Relaxed structures from a DFT study of these cases:
- Cl in place of one Si atom in the top plane of the Si-terminated CoSi2(111) surface
- Cl in place of one Si atom 1.5 Å below the Si-terminated CoSi2(111) surface
- Cl in place of one Si atom 4.5 Å below the Si-terminated CoSi2(111) surface
- Cl in place of one Si atom 6.1 Å below the Si-terminated CoSi2(111) surface

They can include metastable forms, forms that only their symmetry keeps from distorting, and reference structures, such as a clean host or a free molecule. Many lattices were held, and may come from another functional. Learned potentials proposed many of the starting structures, and made any amorphous part.

A slab (1 Cl, 16 Co and 31 Si atoms), relaxed in rev-vdW-DF2 with the first 12 atoms held:
48
Lattice="7.5604 0 0 -3.7802 6.5475 0 0 0 24.3" pbc="T T F"
Si 0 2.183 5.5
Si 3.78 2.183 5.5
Si -1.89 5.456 5.5
Si 1.89 5.456 5.5
Co 1.89 1.091 6.272
Co 5.67 1.091 6.272
Co 0 4.365 6.272
Co 3.78 4.365 6.272
Si 0 0 7.043
Si 3.78 0 7.043
Si -1.89 3.274 7.043
Si 1.89 3.274 7.043
Si 1.888 1.092 8.562
Si 5.673 1.092 8.562
Si 0 4.362 8.562
Si 3.78 4.365 8.568
Co 3.78 0 9.345
Co 0 0.007 9.369
Co -1.884 3.27 9.369
Co 1.884 3.27 9.369
Si 3.78 2.175 10.112
Si -1.884 5.46 10.112
Si 1.884 5.46 10.112
Si 0 2.182 10.176
Si 0 0.019 11.678
Si 3.78 0 11.657
Si -1.873 3.264 11.679
Si 1.873 3.264 11.679
Co 3.78 2.185 12.414
Co -1.892 5.455 12.414
Co 1.892 5.455 12.415
Co 0 2.182 12.525
Si 3.78 4.365 13.201
Si 1.9 1.085 13.252
Si 5.66 1.085 13.252
Si 0 4.376 13.252
Si 3.78 2.214 14.689
Si -1.917 5.44 14.69
Si 1.917 5.44 14.69
Si 0 2.182 14.837
Co 3.78 4.365 15.537
Co 1.938 1.063 15.582
Co 5.621 1.063 15.582
Co 0 4.421 15.582
Si 1.901 3.28 16.184
Si 5.659 3.28 16.184
Si 3.78 6.534 16.184
Cl 3.78 0 16.86

A slab (1 Cl, 16 Co and 31 Si atoms), relaxed in rev-vdW-DF2 with the first 12 atoms held:
48
Lattice="7.5604 0 0 -3.7802 6.5475 0 0 0 24.3" pbc="T T F"
Si 0 2.183 5.5
Si 3.78 2.183 5.5
Si -1.89 5.456 5.5
Si 1.89 5.456 5.5
Co 1.89 1.091 6.272
Co 5.67 1.091 6.272
Co 0 4.365 6.272
Co 3.78 4.365 6.272
Si 0 0 7.043
Si 3.78 0 7.043
Si -1.89 3.274 7.043
Si 1.89 3.274 7.043
Si 1.89 1.084 8.557
Si 5.67 1.091 8.569
Si -0.006 4.369 8.557
Si 3.787 4.369 8.557
Co 1.89 3.274 9.342
Co -1.89 3.289 9.376
Co -3.767 6.54 9.376
Co -0.014 6.54 9.376
Si -0.003 2.181 10.118
Si 3.783 2.181 10.118
Si 1.89 5.459 10.118
Si -1.89 5.456 10.21
Si 1.89 3.274 11.637
Si -1.89 3.285 11.682
Si -3.77 6.541 11.683
Si -0.01 6.541 11.682
Co -0.003 2.181 12.424
Co 3.783 2.181 12.424
Co 1.89 5.459 12.424
Co -1.89 5.456 12.534
Si 5.67 1.091 13.194
Si 1.89 1.186 13.188
Si 0.083 4.317 13.189
Si 3.698 4.317 13.188
Si -0.006 2.178 14.748
Si 3.786 2.178 14.748
Si 1.891 5.463 14.748
Cl -1.89 5.455 14.836
Co 5.671 1.091 15.499
Co 1.89 1.097 15.58
Co 0.007 4.361 15.58
Co 3.774 4.361 15.58
Si 1.89 3.273 16.164
Si 3.893 0.064 16.359
Si 7.448 0.064 16.359
Si 5.671 3.143 16.359

A slab (1 Cl, 16 Co and 31 Si atoms), relaxed in rev-vdW-DF2 with the first 12 atoms held:
48
Lattice="7.5604 0 0 -3.7802 6.5475 0 0 0 24.3" pbc="T T F"
Si 0 2.183 5.5
Si 3.78 2.183 5.5
Si -1.89 5.456 5.5
Si 1.89 5.456 5.5
Co 1.89 1.091 6.272
Co 5.67 1.091 6.272
Co 0 4.365 6.272
Co 3.78 4.365 6.272
Si 0 0 7.043
Si 3.78 0 7.043
Si -1.89 3.274 7.043
Si 1.89 3.274 7.043
Si 1.891 1.084 8.552
Si 5.668 1.09 8.561
Si -0.006 4.37 8.552
Si 3.786 4.368 8.55
Co -1.893 3.293 9.386
Co 1.894 3.276 9.358
Co -3.765 6.535 9.386
Co -0.017 6.538 9.384
Si -0.001 2.182 10.083
Si 3.783 2.179 10.105
Si 1.889 5.46 10.105
Si -1.891 5.456 10.224
Si -1.894 3.298 11.689
Si 1.897 3.278 11.666
Si -3.762 6.532 11.689
Si -0.02 6.536 11.681
Co 0.015 2.191 12.379
Co 3.769 2.186 12.419
Co 1.887 5.444 12.419
Co -1.895 5.454 12.601
Si 5.677 1.095 13.074
Si 1.887 1.098 13.175
Si 0.004 4.359 13.176
Si 3.771 4.36 13.21
Si 0.027 2.197 14.683
Si 3.775 2.182 14.739
Si 1.888 5.449 14.739
Co 5.693 1.103 15.315
Co 1.908 1.041 15.438
Co -0.033 4.403 15.439
Co 3.814 4.382 15.486
Si 7.521 0.042 16.034
Si 5.689 3.216 16.035
Si 1.878 3.265 16.098
Si 3.858 0.043 16.228
Cl 4.038 0.147 18.32

A slab (1 Cl, 16 Co and 31 Si atoms), relaxed in rev-vdW-DF2 with the first 12 atoms held:
48
Lattice="7.5604 0 0 -3.7802 6.5475 0 0 0 24.3" pbc="T T F"
Si 0 2.183 5.5
Si 3.78 2.183 5.5
Si -1.89 5.456 5.5
Si 1.89 5.456 5.5
Co 1.89 1.091 6.272
Co 5.67 1.091 6.272
Co 0 4.365 6.272
Co 3.78 4.365 6.272
Si 0 0 7.043
Si 3.78 0 7.043
Si -1.89 3.274 7.043
Si 1.89 3.274 7.043
Si 1.887 1.089 8.558
Si 5.674 1.089 8.558
Si 0 4.365 8.552
Si 3.78 4.369 8.558
Co 0 0 9.356
Co 3.78 0.027 9.371
Co 1.913 3.26 9.371
Co 5.647 3.26 9.371
Si 0 2.288 10.116
Si -1.798 5.403 10.117
Si 1.798 5.403 10.117
Si 3.78 2.182 10.187
Cl 0 0 11.636
Si 3.78 0.003 11.718
Si 1.892 3.273 11.718
Si 5.669 3.273 11.717
Co 0 2.211 12.527
Co 3.781 2.183 12.51
Co -1.866 5.443 12.527
Co 1.866 5.443 12.527
Si 0 4.365 13.294
Si 1.942 1.122 13.423
Si 5.619 1.122 13.423
Si 3.78 4.306 13.423
Si 0 2.164 14.852
Si 3.781 2.183 14.892
Si -1.906 5.466 14.852
Si 1.906 5.466 14.852
Co 0 4.365 15.595
Co 1.893 1.093 15.704
Co 5.669 1.093 15.704
Co 3.781 4.363 15.704
Si 0.001 0 16.403
Si -1.87 3.285 16.351
Si 1.871 3.286 16.35
Si 0.001 6.526 16.35

A slab (1 Cl, 16 Co and 31 Si atoms), relaxed in rev-vdW-DF2 with the first 12 atoms held:
48
Lattice="7.5604 0 0 -3.7802 6.5475 0 0 0 24.3" pbc="T T F"
Si 0 2.183 5.5
Si 3.78 2.183 5.5
Si -1.89 5.456 5.5
Si 1.89 5.456 5.5
Co 1.89 1.091 6.272
Co 5.67 1.091 6.272
Co 0 4.365 6.272
Co 3.78 4.365 6.272
Si 0 0 7.043
Si 3.78 0 7.043
Si -1.89 3.274 7.043
Si 1.89 3.274 7.043
Si 5.67 1.156 8.523
Si -0.056 4.332 8.522
Si 3.837 4.333 8.522
Si 1.89 1.091 8.589
Co 0.034 0.02 9.384
Co 3.746 0.02 9.384
Co 1.89 3.234 9.384
Co -1.89 3.274 9.441
Si 0.004 2.181 10.203
Si 3.777 2.18 10.203
Si -1.89 5.46 10.203
Cl 1.89 5.456 10.267
Si 0.091 0.052 11.803
Si 3.69 0.052 11.803
Si 1.89 3.169 11.803
Si -1.89 3.274 11.751
Co 1.89 5.456 12.549
Co -0.022 2.195 12.55
Co 3.802 2.195 12.55
Co -1.89 5.431 12.55
Si 1.89 1.091 13.364
Si 5.67 1.086 13.354
Si 0.004 4.367 13.354
Si 3.776 4.368 13.354
Si 1.89 5.457 14.847
Si -0.005 2.186 14.876
Si 3.785 2.186 14.876
Si -1.89 5.451 14.876
Co 1.89 1.092 15.648
Co 5.67 1.086 15.654
Co 0.005 4.368 15.654
Co 3.775 4.368 15.654
Si 0 0.001 16.347
Si 3.78 0.001 16.347
Si -1.89 3.274 16.345
Si 1.89 3.274 16.347
